Relaxed point defects in GaAlSbAs (R3m)

Each is one defect in a periodic cell, named by the atoms that it adds and removes. Nearby atoms may have rearranged, and its site needn't be the most stable one. Unless it was free, the lattice is the bulk crystal's, which may come from another functional.

S in place of one As atom (Al12As11Ga12SSb12, charge -1), loosely relaxed in r2SCAN+rVV10:
48
Lattice="-8.3557 2.4121 -6.8295 -2.0889 -8.4422 -6.8295 -10.4446 1.206 6.8295" pbc="T T T"
Al -10.515 -3.676 -10.35
Sb -8.308 -4.838 -9.502
Sb -12.486 -4.859 -9.084
Ga -16.85 -4.824 -6.968
Ga -8.035 -4.893 -6.88
Ga -14.585 -1.219 -6.85
Ga -10.441 -1.191 -6.816
Ga -6.275 -1.249 -6.833
S -9.882 -6.25 -6.254
As -14.836 -6.005 -6.096
As -8.346 -2.478 -6.084
As -16.681 -2.421 -6.11
As -12.512 -2.32 -6.056
As -6.072 -6.096 -5.976
Ga -12.498 -4.932 -6.014
As -10.417 1.216 -6.044
Al -10.695 -5.891 -4.09
Al -14.707 -6.045 -3.655
Al -16.667 -2.42 -3.656
Al -6.279 1.185 -3.651
Al -8.352 -2.467 -3.627
Al -4.173 -2.423 -3.612
Al -12.528 -2.285 -3.623
Al -14.658 1.29 -3.575
Al -10.443 1.322 -3.562
Al -6.185 -6.15 -3.479
Sb -8.559 -7.077 -2.797
Sb -6.252 -3.658 -2.65
Sb -14.574 -3.622 -2.654
Sb -10.486 -3.641 -2.705
Sb -8.373 -0.031 -2.683
Sb -2.074 -3.623 -2.637
Sb -16.716 -0.012 -2.647
Sb -4.219 -0.014 -2.602
Sb -12.55 0.098 -2.613
Ga -12.543 -7.226 -0.052
Ga -8.233 -0.116 -0.062
Ga -14.511 -3.643 0.006
Ga -10.403 -3.621 -0.021
Ga -4.169 -0.043 0.032
Ga -12.579 0.056 0.014
As -10.432 -1.157 0.719
As -16.769 2.393 0.722
As -12.456 -4.84 0.813
As -6.235 -1.269 0.805
As -14.606 -1.228 0.76
Al -10.444 -1.209 3.18
Sb -10.455 1.229 4.099

S in place of one As atom (Al25As24Ga25SSb25, charge +1), relaxed in r2SCAN+rVV10:
100
Lattice="-10.4446 -6.0302 6.8295 0 12.0604 6.8295 -10.4446 6.0302 -6.8295" pbc="T T T"
Al -12.549 4.818 -3.619
Al -8.336 4.819 -3.617
Al -10.441 8.466 -3.618
Sb -14.631 3.615 -2.633
Sb -10.443 3.649 -2.624
Sb -6.255 3.615 -2.632
Sb -12.509 7.228 -2.626
Sb -8.374 7.229 -2.625
Sb -10.443 10.871 -2.631
Ga -10.441 3.527 0.001
Ga -14.638 3.607 0
Ga -6.245 3.606 0.003
Ga -12.606 7.284 0.001
Ga -8.282 7.281 0.002
Ga -10.443 10.881 0.004
As -16.721 2.406 0.771
As -12.549 2.408 0.779
As -8.335 2.408 0.78
As -4.161 2.405 0.771
As -14.629 6.016 0.779
S -10.441 6.028 0.757
As -6.258 6.015 0.779
As -12.525 9.67 0.78
As -8.361 9.668 0.779
As -10.442 13.288 0.775
Al -10.444 6.03 3.111
Al -14.614 -1.209 3.208
Al -10.444 -1.219 3.199
Al -6.271 -1.206 3.208
Al -16.712 2.413 3.227
Al -12.533 2.407 3.228
Al -8.355 2.407 3.23
Al -4.171 2.412 3.227
Al -18.799 6.041 3.207
Al -14.626 6.035 3.228
Al -6.262 6.036 3.23
Al -2.088 6.039 3.208
Al -16.723 9.657 3.2
Al -12.538 9.653 3.23
Al -8.349 9.654 3.23
Al -4.166 9.656 3.199
Al -14.627 13.265 3.208
Al -10.443 13.277 3.23
Al -6.26 13.266 3.208
Sb -12.531 -2.416 4.191
Sb -8.355 -2.414 4.188
Sb -14.626 1.201 4.192
Sb -10.445 1.193 4.187
Sb -6.259 1.203 4.192
Sb -16.718 4.827 4.191
Sb -12.514 4.836 4.154
Sb -8.374 4.836 4.155
Sb -4.17 4.825 4.192
Sb -18.803 8.449 4.191
Sb -14.634 8.45 4.187
Sb -10.444 8.421 4.153
Sb -2.085 8.448 4.19
Sb -6.255 8.451 4.19
Sb -16.715 12.064 4.189
Sb -12.534 12.07 4.191
Sb -8.352 12.07 4.192
Sb -4.173 12.063 4.189
Ga -10.44 -6.028 6.826
Ga -12.526 -2.414 6.826
Ga -8.354 -2.411 6.824
Ga -14.616 1.213 6.824
Ga -10.446 1.202 6.824
Ga -6.273 1.217 6.824
Ga -16.698 4.827 6.823
Ga -12.518 4.832 6.808
Ga -8.372 4.832 6.809
Ga -4.191 4.827 6.824
Ga -18.796 8.449 6.827
Ga -14.624 8.441 6.823
Ga -10.444 8.421 6.807
Ga -6.265 8.443 6.826
Ga -2.089 8.447 6.826
Ga -12.526 12.044 6.823
Ga -8.359 12.045 6.824
Ga -16.708 12.059 6.825
Ga -4.174 12.057 6.825
As -10.439 -3.616 7.59
As -12.534 -0.004 7.587
As -8.353 -0.001 7.587
As -14.609 3.625 7.574
As -10.444 3.616 7.577
As -6.279 3.627 7.575
As -16.713 7.238 7.588
As -12.535 7.236 7.576
As -8.354 7.237 7.577
As -4.173 7.239 7.588
As -10.442 10.837 7.573
As -18.796 10.859 7.591
As -14.621 10.856 7.587
As -6.263 10.857 7.588
As -2.084 10.858 7.59
Al -10.445 3.622 10.03
Al -12.53 7.236 10.03
Al -8.358 7.236 10.031
Sb -10.444 6.032 11.018

S in place of one As atom (Al12As11Ga12SSb12, atomic moments summing to 0.6 μB), relaxed in HSE06:
48
Lattice="-8.3557 2.4121 -6.8295 -2.0889 -8.4422 -6.8295 -10.4446 1.206 6.8295" pbc="T T T"
Al -10.43 -3.617 -10.442
Sb -12.506 -4.836 -9.455
Sb -8.355 -4.827 -9.441
Ga -16.733 -4.809 -6.836
Ga -12.583 -4.821 -6.81
Ga -8.292 -4.793 -6.785
Ga -14.617 -1.206 -6.818
Ga -10.438 -1.203 -6.819
As -14.652 -6.041 -6.072
As -16.693 -2.406 -6.059
As -12.515 -2.408 -6.053
As -10.446 1.206 -6.08
S -10.441 -6.032 -6.043
As -6.229 -6.034 -6.041
As -8.341 -2.384 -6.041
Al -10.441 -6.032 -3.695
Al -14.636 -6.033 -3.617
Al -6.248 -6.034 -3.586
Al -16.715 -2.417 -3.6
Al -12.539 -2.413 -3.603
Al -8.349 -2.397 -3.586
Al -4.179 -2.415 -3.607
Al -14.626 1.198 -3.604
Al -10.452 1.203 -3.625
Al -6.257 1.213 -3.613
Sb -8.364 -7.23 -2.669
Sb -10.441 -3.634 -2.671
Sb -14.624 -3.623 -2.634
Sb -6.264 -3.617 -2.626
Sb -2.091 -3.621 -2.63
Sb -16.717 -0.002 -2.634
Sb -12.532 0 -2.636
Sb -8.353 0.029 -2.627
Sb -4.18 -0.004 -2.63
Ga -14.598 -3.621 0.009
Ga -10.433 -3.647 -0.008
Ga -16.704 0.014 0.008
Ga -12.548 -0.008 0.002
Ga -8.377 -0.049 0.016
Ga -4.174 0.002 0.011
As -12.52 -4.833 0.761
As -14.624 -1.21 0.767
As -10.467 -1.227 0.757
As -6.258 -1.197 0.775
As -16.718 2.418 0.761
Al -10.452 -1.219 3.212
Sb -10.432 1.211 4.142
Ga -10.443 1.206 6.811

S in place of one As atom (Al12As11Ga12SSb12, charge -1), relaxed in HSE06:
48
Lattice="-8.3557 2.4121 -6.8295 -2.0889 -8.4422 -6.8295 -10.4446 1.206 6.8295" pbc="T T T"
Al -10.524 -3.683 -10.356
Sb -8.321 -4.834 -9.503
Sb -12.49 -4.855 -9.09
Ga -16.843 -4.827 -6.968
Ga -8.042 -4.893 -6.884
Ga -14.59 -1.219 -6.853
Ga -10.439 -1.194 -6.822
Ga -6.276 -1.237 -6.839
S -9.867 -6.267 -6.242
As -14.831 -6.01 -6.097
As -8.339 -2.477 -6.082
As -16.686 -2.423 -6.107
As -12.515 -2.313 -6.058
As -6.072 -6.083 -5.979
Ga -12.5 -4.927 -6.021
As -10.42 1.212 -6.043
Al -10.697 -5.895 -4.083
Al -14.707 -6.047 -3.653
Al -16.671 -2.426 -3.651
Al -8.35 -2.464 -3.622
Al -4.174 -2.428 -3.606
Al -12.525 -2.289 -3.62
Al -6.277 1.188 -3.641
Al -14.655 1.297 -3.568
Al -10.449 1.33 -3.56
Al -6.187 -6.159 -3.481
Sb -8.554 -7.074 -2.788
Sb -6.252 -3.67 -2.658
Sb -14.569 -3.625 -2.659
Sb -10.484 -3.648 -2.713
Sb -16.715 -0.013 -2.657
Sb -8.377 -0.018 -2.688
Sb -2.075 -3.636 -2.644
Sb -4.215 -0.016 -2.599
Sb -12.549 0.099 -2.612
Ga -12.546 -7.226 -0.053
Ga -8.23 -0.12 -0.067
Ga -14.508 -3.641 0.002
Ga -10.401 -3.618 -0.029
Ga -4.169 -0.037 0.037
Ga -12.579 0.052 0.016
As -10.427 -1.155 0.725
As -16.769 2.402 0.73
As -12.45 -4.838 0.805
As -6.233 -1.271 0.809
As -14.615 -1.228 0.763
Al -10.447 -1.204 3.19
Sb -10.456 1.236 4.099
